Relaxed structures: amorphous Hf85Si15 oxynitride with 42% N

A learned potential made each cell by melting and quenching, and DFT then relaxed it at 0 K.

A cell of the glass, with its volume free (Hf32N26O37Si6), relaxed in r2SCAN+rVV10:
101
Lattice="10.9608 0 0 0 10.9608 0 0 0 10.9608" pbc="T T T"
O 6.152 4.397 0.068
Hf 10.218 6.348 0.11
N 7.236 10.29 0.237
N 9.041 4.672 0.326
Si 7.257 8.649 0.701
Hf 9.062 0.057 0.822
Si 10.114 3.364 0.772
O 5.004 0.995 0.872
O 8.889 8.297 0.866
O 2.071 1.734 1.062
N 9.092 2.043 1.184
Hf 7.252 3.321 1.381
O 4.554 6.623 1.394
N 2.76 4.246 1.63
Hf 3.399 0.241 1.702
O 10.7 6.885 2.067
N 10.811 3.677 2.334
N 6.748 8.63 2.326
Hf 1.708 2.844 2.735
O 5.615 3.792 2.659
O 7.075 1.49 2.782
Hf 4.093 5.189 2.781
Hf 4.757 8.073 2.94
Hf 8.986 8.297 2.942
O 4.724 10.188 2.945
N 9.075 10.631 2.854
O 1.902 9.547 3.028
N 8.223 3.731 3.219
Hf 9.331 1.91 3.317
Hf 1.175 7.512 3.35
Hf 9.806 5.107 3.549
Hf 6.867 10.476 3.465
O 0.331 1.435 3.6
N 3.255 1.465 3.615
N 8.432 6.535 3.66
O 5.6 6.452 3.834
N 3.068 6.848 3.776
Hf 6.596 2.878 4.226
Hf 0.468 10.487 4.202
O 2.487 3.828 4.45
N 10.645 8.544 4.403
O 0.585 5.918 4.499
N 7.689 9.002 4.796
O 5.773 0.757 4.902
Si 3.479 2.574 4.891
O 4.539 8.81 4.912
Hf 3.803 10.719 5.033
Hf 7.106 6.903 5.107
O 4.889 3.441 5.269
N 8.212 2.153 5.494
O 9.826 4.375 5.49
O 1.815 10.636 5.65
O 9.913 10.895 5.611
O 7.14 4.63 5.827
Hf 3.642 7.232 5.869
Hf 9.322 8.894 5.972
Hf 1.23 4.751 6.069
Si 8.508 3.71 6.218
N 3.43 1.641 6.264
O 5.491 6.746 6.455
O 0.83 2.859 6.627
O 8.478 7.14 6.718
N 3.155 5.369 6.758
Hf 5.468 1.444 6.876
Hf 5.166 4.802 7.044
Hf 8.935 0.903 7.134
N 4.484 10.448 7.243
Hf 1.727 1.115 7.3
O 2.546 7.985 7.317
N 7.058 0.391 7.736
O 9.406 9.73 7.819
N 8.736 3.369 7.893
N 0.619 5.219 7.947
N 5.561 3.07 8.059
Si 5.939 10.145 8.113
O 10.606 1.311 8.181
O 6.565 8.687 8.161
Hf 10.766 3.366 8.466
Hf 7.689 7.19 8.598
N 1.477 10.458 8.559
N 6.433 5.578 8.692
Hf 2.195 6.367 8.694
O 2.174 2.208 9.043
Hf 3.17 9.402 9.145
Hf 7.026 3.616 9.227
Hf 10.834 9.251 9.181
O 9.543 7.37 9.462
O 3.985 7.528 9.508
O 1.356 7.994 9.625
O 5.253 10.567 9.609
O 3.503 4.984 9.669
Hf 1.291 0.755 10.322
Hf 5.131 6.121 10.391
O 6.925 1.897 10.481
N 0.219 2.929 10.485
O 1.038 5.564 10.638
O 6.724 7.519 10.614
Si 6.083 0.488 10.75
Hf 2.168 3.839 10.701
N 10.651 10.485 10.725
N 2.788 10.326 10.948

A cell of the glass, with its volume free (Hf32N26O35Si5), relaxed in r2SCAN+rVV10:
98
Lattice="10.6836 0 0 0 10.6836 0 0 0 10.6836" pbc="T T T"
N 3.617 8.194 0.118
Hf 9.967 2.013 0.172
Hf 0.015 9.579 0.155
Hf 6.054 0.679 0.251
O 4.282 2.892 0.623
O 0.677 5.216 0.768
N 3.615 5.473 0.762
N 6.71 7.236 0.799
O 0.77 7.792 0.929
N 2.129 10.592 0.903
N 1.038 2.508 1.114
Si 7.515 2.886 1.226
N 6.412 4.184 1.351
O 10.035 0.437 1.48
N 9.102 3.119 1.73
O 9.24 8.797 1.767
Hf 7.151 8.934 1.843
N 5.476 10.123 1.795
Hf 2.22 6.476 1.922
Si 10.137 7.452 1.889
Hf 3.63 9.489 1.989
O 7.167 1.462 2.059
Hf 7.164 5.901 2.269
N 9.277 6.075 2.277
Hf 0.16 4.035 2.408
Hf 4.064 4.009 2.477
Hf 1.394 0.884 2.697
O 2.997 2.271 2.931
Hf 8.958 0.982 3.18
N 2.268 4.927 3.189
O 0.42 7.45 3.247
N 3.386 7.75 3.176
N 6.551 7.739 3.406
O 5.125 5.636 3.491
O 0 2.092 3.759
O 0.197 10.198 3.767
O 5.315 3.006 3.945
Si 4.913 7.269 3.871
N 2.888 10.467 3.872
O 7.853 5.211 4.128
N 7.961 10.216 4.253
N 10.623 4.53 4.495
Hf 9.731 6.3 4.457
Hf 1.47 8.893 4.52
Hf 3.912 1.644 4.654
O 8.217 2.329 4.657
Hf 6.773 3.932 5.009
O 5.402 0.336 5.209
Hf 1.855 5.141 5.337
Hf 7.152 8.538 5.273
N 5.023 8.027 5.447
O 3.088 3.366 5.58
N 0.722 6.985 5.614
Hf 10.157 2.945 5.73
Hf 7.283 0.802 5.795
O 8.398 7.081 5.846
Hf 3.951 9.778 6.311
N 5.86 5.138 6.427
O 0.848 1.618 6.488
N 1.872 9.409 6.496
O 3.522 1.078 6.625
O 8.658 4.072 6.66
O 3.012 6.159 6.669
O 6.455 2.568 6.832
O 0.958 4.071 6.93
O 7.169 9.849 6.886
O 8.937 1.352 7.085
Hf 4.755 6.8 7.166
O 9.959 9.11 7.312
Hf 2.467 2.667 7.426
Hf 0.497 0.014 7.642
Si 5.771 3.92 7.591
Hf 8.17 5.934 7.646
Hf 0.753 7.58 7.577
N 4.335 8.874 8.097
N 10.067 6.178 8.306
N 7.053 7.537 8.278
Hf 8.196 2.761 8.425
O 4.445 3.429 8.389
Hf 8.271 9.178 8.589
O 2.041 0.976 8.805
N 6.911 4.399 8.793
O 1.205 9.185 9.105
N 4.744 6.216 9.198
O 1.989 6.484 9.224
O 9.909 3.361 9.264
O 2.062 3.481 9.326
Hf 0.602 4.933 9.449
O 10.069 0.402 9.472
Hf 3.109 9.759 9.468
Hf 5.793 8.019 9.875
O 9.459 8.416 9.922
O 4.307 0.646 9.985
Si 3.386 6.607 10.119
N 6.982 9.789 10.149
N 7.592 2.129 10.32
Hf 5.252 4.449 10.265
Hf 2.628 1.943 10.606

A cell of the glass, with its volume free (Hf31N26O35Si6), relaxed in r2SCAN+rVV10:
98
Lattice="10.7606 0 0 0 10.7606 0 0 0 10.7606" pbc="T T T"
N 8.401 1.547 0.249
Hf 4.651 4.828 0.188
N 5.045 1.144 0.283
Hf -0.001 3.806 0.287
O 2.435 10.714 0.288
Hf 2.004 6.42 0.371
Si 5.905 7.784 0.426
O 7.067 9.027 0.632
Hf 10.387 0.69 0.76
N 6.29 6.175 1.048
O 1.871 8.322 0.983
N 6.414 3.494 1.097
N 3.345 3.211 1.21
O 8.934 4.593 1.445
O 9.218 7.379 1.504
N 4.797 8.501 1.584
O 9.501 9.812 1.644
O 0.915 5.097 1.718
N 3.56 5.883 1.726
Hf 8.087 2.619 1.973
Hf 4.889 2.141 2.086
O 10.279 2.563 2.069
Hf 2.429 9.969 2.183
Hf 6.111 9.957 2.319
N 0.921 0.461 2.542
Si 9.16 8.586 2.684
Hf 2.664 4.374 2.788
O 6.719 1.313 2.932
N 4.043 0.329 2.981
Hf 6.535 5.267 3.013
Hf 9.697 5.903 3.01
Hf 4.002 7.333 3.123
Si 0.417 1.834 3.316
N 7.663 9.064 3.323
O 10.369 7.837 3.593
N 4.903 3.662 3.748
O 2.389 8.403 3.675
O 1.499 2.96 3.842
O 7.782 3.649 3.793
N 8.001 6.367 3.883
N 5.43 6.473 4.307
O 5.221 9.296 4.282
O 10.072 1.718 4.464
N 2.712 5.643 4.496
O 0.094 5.436 4.598
Si 4.238 10.636 4.633
Hf 6.458 2.501 4.779
Hf 6.944 7.97 4.894
Hf 1.247 7.18 5.037
O 5.12 1.071 5.361
Hf 4.425 4.979 5.447
O 0.611 9.057 5.675
O 7.572 1.157 5.754
Hf 1.287 4.042 5.767
N 3.071 10.732 5.877
O 8.331 9.115 6.02
Hf 9.311 2.055 6.259
N 3.14 3.481 6.515
O 5.881 3.573 6.473
O 2.721 8.035 6.474
Si 2.032 9.541 6.476
O 0.425 2.633 6.979
O 8.409 3.642 7.033
O 7.045 5.859 6.996
N 5.987 8.671 6.957
Hf 4.032 1.691 7.068
N 1.19 5.557 7.138
O 4.221 5.892 7.239
Hf 9.949 9.328 7.296
Hf 7.142 10.458 7.263
O 9.615 7.301 7.435
Si 7.008 4.317 7.502
N 9.447 0.582 7.552
N 1.177 9.981 7.864
Hf 7.432 7.547 8.095
Hf 4.426 7.775 8.071
O 5.895 1.167 8.163
Hf 2.869 4.83 8.314
O 2.655 1.333 8.449
Hf 0.517 1.106 8.474
Hf 10.54 5.973 8.577
N 8.151 9.392 8.735
O 3.466 9.156 8.995
N 6.695 4.097 9.185
O 3.975 3.429 9.381
N 5.945 7.464 9.504
O 9.539 4.47 9.615
O 0.671 7.406 9.692
O 1.267 4.863 9.836
N 3.524 6.161 9.789
O 8.65 6.853 9.763
Hf 1.688 9.238 9.816
N 10.519 10.171 9.949
Hf 6.582 2.038 10.035
N 0.787 2.076 10.344
Hf 3.102 1.798 10.414
Hf 8.978 8.8 10.537
Hf 7.754 5.203 10.579

A cell of the glass, with its volume free (Hf32N26O37Si6), relaxed in r2SCAN+rVV10:
101
Lattice="10.7091 0 0 0 10.7091 0 0 0 10.7091" pbc="T T T"
O 7.694 4.77 0.06
O 5.678 2.821 0.368
Si 0.067 7.001 0.392
Hf 6.772 8.89 0.465
N 1.711 6.508 0.613
N 3.455 1.328 0.795
N 4.495 5.084 0.845
O 4.78 8.278 0.755
Hf 2.76 8.32 0.94
Hf 10.348 10.45 0.979
O 2.257 3.806 1.145
Hf 7.153 1.614 1.31
O 10.075 4.182 1.36
N 0.713 1.515 1.53
N 7.21 7.283 1.53
O 1.823 9.942 1.75
Hf 8.34 5.502 1.84
Hf 4.128 3.246 1.91
N 10.104 6.718 1.882
Si 2.243 0.864 1.955
Hf 5.25 6.566 2.021
N 6.465 10.374 2.017
O 8.852 0.897 2.374
O 8.069 3.282 2.445
Hf 10.088 2.606 2.668
Hf 1.783 5.436 2.669
N 3.238 7.1 2.725
O 9.909 9.435 2.661
N 5.677 2.158 2.958
O 6.535 5.261 3.033
Hf 4.847 0.237 3.288
N 2.811 1.285 3.484
Hf 7.984 10.084 3.516
Hf 10.087 7.697 3.618
N 3.368 4.311 3.705
N 0.41 4.033 3.884
O 8.879 5.726 4.025
Hf 6.826 3.477 4.114
O 5.416 7.47 4.064
N 3.504 9.466 4.14
O 1.07 6.691 4.191
Si 3.784 7.838 4.198
O 0.236 1.297 4.453
N 8.331 8.318 4.465
O 6.114 10.398 4.703
Hf 1.792 10.41 4.797
Si 9.832 4.598 4.886
Hf 7.077 6.68 4.873
Hf 1.862 2.771 4.983
O 0.259 8.887 5.213
O 8.474 0.195 5.321
N 8.72 3.346 5.28
Hf 3.988 4.882 5.567
O 3.417 6.991 5.629
O 6.282 2.371 5.736
N 6.141 4.926 5.658
O 2.006 4.921 6.116
O 10.23 5.631 6.138
Hf 9.788 1.596 6.243
O 3.669 2.965 6.241
Hf 1.172 7.014 6.236
N 2.378 0.757 6.272
Hf 6.503 0.59 6.424
Hf 9.127 9.035 6.406
N 0.649 2.72 6.666
N 7.615 7.43 6.767
O 2.045 8.66 7.142
Si 3.413 1.64 7.224
Hf 7.251 3.747 7.17
O 7.966 1.711 7.525
O 4.84 0.792 7.575
O 5.128 8.476 7.627
N 10.009 10.614 7.646
Hf 0.589 4.393 7.653
N 10.231 7.844 7.698
O 7.383 9.817 7.658
Si 6.683 8.302 7.866
N 9.174 4.338 8.118
O 1.717 6.199 8.227
Hf 3.488 7.518 8.204
O 6.88 5.423 8.292
Hf 8.735 6.387 8.334
O 5.848 3.084 8.605
Hf 0.733 9.311 8.586
N 3.062 2.102 8.819
N 4.177 5.762 8.977
Hf 8.486 0.46 9.133
O 7.177 7.855 9.352
N 0.846 3.811 9.616
O 2.743 8.703 9.636
Hf 4.857 1.544 9.694
Hf 5.802 4.713 9.835
O 0.687 0.282 9.893
O 6.476 0.348 10.024
O 9.854 6.209 10.027
Hf 9.483 3.807 10.158
Hf 2.578 5.096 10.156
Hf 1.638 2.034 10.274
N 8.835 1.905 10.516
O 0.287 8.582 10.652
O 8.662 9.81 10.688

A cell of the glass, with its volume free (Hf32N26O35Si5), relaxed in r2SCAN+rVV10:
98
Lattice="10.8253 0 0 0 10.8253 0 0 0 10.8253" pbc="T T T"
Hf 7.601 1.013 0.038
O 1.467 5.94 0.005
N 3.233 8.756 0.215
O 7.148 5.798 0.289
N 3.525 0.682 0.813
N 9.437 1.154 0.831
O 0.263 8.512 0.807
N 6.252 10.515 1.049
Hf 4.39 7.108 1.081
Hf 7.164 8.708 1.129
O 9.507 5.333 1.235
O 6.494 2.331 1.293
Hf 7.403 4.232 1.335
N 0.355 3.149 1.496
Hf 0.825 5.087 1.745
O 0.81 10.744 1.724
Hf 2.659 9.85 1.994
Hf 5.073 1.075 2.221
O 5.577 4.759 2.267
O 2.669 4.997 2.418
O 2.975 7.756 2.437
O 5.827 7.591 2.508
Hf 10.431 1.566 2.586
Si 9.192 6.239 2.57
N 8.599 7.867 2.605
Hf 10.628 8.629 2.736
O 8.026 5.211 3.145
N 10.77 6.43 3.252
O 3.75 2.224 3.41
N 4.133 10.295 3.383
Hf 4.065 4.227 3.502
O 9.66 10.321 3.498
O 1.502 9.253 3.748
O 6.421 1.14 3.917
N 9.195 2.558 3.917
Hf 6.331 6.131 3.956
O 0.893 1.287 4.278
Hf 3.375 7.838 4.414
Hf 8.283 8.822 4.606
N 4.327 6.05 4.659
Hf 7.4 2.611 4.953
N 6.108 4.151 4.955
Hf 5.364 10.552 5.034
N 10.12 8.408 5.182
Hf 0.319 10.209 5.181
Hf 2.755 1.498 5.25
N 7.23 7.251 5.349
N 0.79 4.522 5.417
Hf 10.442 2.79 5.532
O 3.335 3.578 5.475
Hf 0.256 6.561 5.474
O 1.984 7.503 5.852
N 4.425 8.809 5.862
N 7.163 9.907 6.032
N 4.476 1.056 6.192
O 10.003 0.709 6.346
Si 1.988 3.935 6.43
O 8.852 3.514 6.468
Hf 4.904 4.737 6.541
N 1.859 10.508 6.484
O 7.174 1.745 6.834
N 1.486 2.367 6.843
Hf 6.166 8.173 6.823
O 10.194 6.214 7.18
Hf 2.853 8.862 7.374
Hf 8.339 0.18 7.548
O 2.885 4.741 7.534
O 5.368 6.403 7.558
Hf 5.252 1.591 7.943
Hf 0.695 0.737 8.018
O 9.39 9.361 7.951
N 5.777 3.566 8.077
Hf 7.891 3.319 8.255
O 4.569 9.33 8.358
O 8.012 5.347 8.513
O 7.362 7.955 8.549
Si 9.613 5.772 8.601
O 2.453 7.179 8.551
N 9.419 1.443 8.834
O 6.642 0.525 9.043
N 1.051 9.703 9.133
O 3.735 1.01 9.161
O 10.338 4.432 9.189
Si 8.795 8.492 9.178
Hf 6.201 6.36 9.48
O 9.728 7.153 9.511
Hf 2.817 5.096 9.565
N 1.081 1.434 9.987
Hf 1.538 7.995 10.113
O 2.952 3.259 10.323
Hf 4.704 9.961 10.274
Si 2.761 1.638 10.395
O 8.084 3.165 10.363
N 4.44 5.767 10.363
Hf 10.32 2.76 10.458
N 5.781 8.103 10.633
N 8.636 9.49 10.56
Hf 10.629 10.449 10.764

A cell of the glass, with its volume free (Hf32N26O37Si6), relaxed in r2SCAN+rVV10:
101
Lattice="10.8268 0 0 0 10.8268 0 0 0 10.8268" pbc="T T T"
O 2.223 2.987 0.036
Hf 8.35 0.872 0.059
Hf 5.993 3.969 0.148
Hf 2.429 0.899 0.174
Hf 8.538 5.946 0.26
Hf 0.154 3.059 0.357
O 10.186 4.853 0.632
Hf 0.509 8.959 0.666
N 4.897 5.542 0.835
Hf 3.596 7.198 0.762
O 9.611 10.239 0.84
N 7.412 7.512 1.03
O 6.903 10.572 1.242
O 9.998 7.295 1.291
O 4.692 9.035 1.261
O 1.054 1.328 1.645
N 9.291 2.212 1.631
N 7.499 4.618 1.68
Hf 0.705 5.934 1.769
O 1.802 7.761 1.862
O 1.024 3.989 2.191
O 6.841 2.085 2.423
Hf 6.152 6.258 2.389
Si 8.122 3.196 2.479
Hf 8.627 8.596 2.517
Hf 10.264 0.553 2.681
O 3.627 2.474 2.684
O 0.057 9.396 2.686
Si 6.829 0.465 2.805
N 4.105 7.073 2.985
Hf 4.82 9.144 3.231
O 8.348 10.721 3.288
N 6.729 8.381 3.38
O 5.435 4.415 3.495
Hf 1.71 2.809 3.643
O 0.513 6.428 3.741
N 5.553 0.173 3.837
Si 4.427 3.164 3.898
Hf 1.615 8.251 3.918
N 8.433 3.565 4.16
O 9.06 7.537 4.197
N 0.169 1.491 4.301
O 3.121 9.605 4.308
O 3.152 4.174 4.467
O 6.195 6.261 4.561
Hf 4.119 5.964 4.663
O 2.843 1.457 4.932
O 0.67 3.99 5.125
N 0.488 9.424 5.077
Hf 6.862 4.397 5.185
N 5.231 2.699 5.327
Hf 10.06 5.959 5.431
O 2.461 6.998 5.424
Hf 7.305 7.93 5.354
Hf 9.701 2.584 5.556
Hf 1.404 0.31 5.745
Hf 4.55 0.417 5.718
N 8.045 6.095 6.202
Si 10.367 8.909 6.308
N 5.829 9.357 6.361
N 8.665 9.126 6.578
N 8.674 1.301 6.809
N 4.603 6.364 6.759
O 0.544 1.841 6.9
N 9.855 4.262 6.916
N 10.625 7.326 6.911
Si 2.918 6.807 7.023
O 2.911 10.731 7.035
Hf 1.141 3.813 7.165
O 6.754 3.963 7.175
Hf 4.909 3.16 7.352
O 0.192 10.082 7.435
Hf 7.364 10.659 7.392
N 5.498 1.25 7.645
O 2.939 3.125 7.81
N 2.042 5.595 7.78
Hf 8.305 5.055 7.932
Hf 5.117 8.039 7.901
N 3.007 8.176 7.986
Hf 10.11 0.967 8.317
Hf 9.07 8.366 8.573
Hf 1.861 9.659 8.739
O 7.059 8.054 8.853
Hf 0.583 6.468 9.017
N 8.628 10.481 9.122
O 0.67 4.069 9.22
N 9.334 6.372 9.209
Si 5.489 0.999 9.342
O 4.789 3.926 9.338
O 5.94 10.263 9.302
O 1.159 0.831 9.44
N 0.213 8.472 9.504
Hf 2.806 4.409 9.633
O 7.331 4.815 9.824
O 9.625 2.147 9.879
O 4.781 7.723 9.97
O 4.201 1.22 10.236
O 6.652 1.89 10.161
N 1.963 6.076 10.72
Hf 6.242 8.85 10.777
N 2.297 9.692 10.786
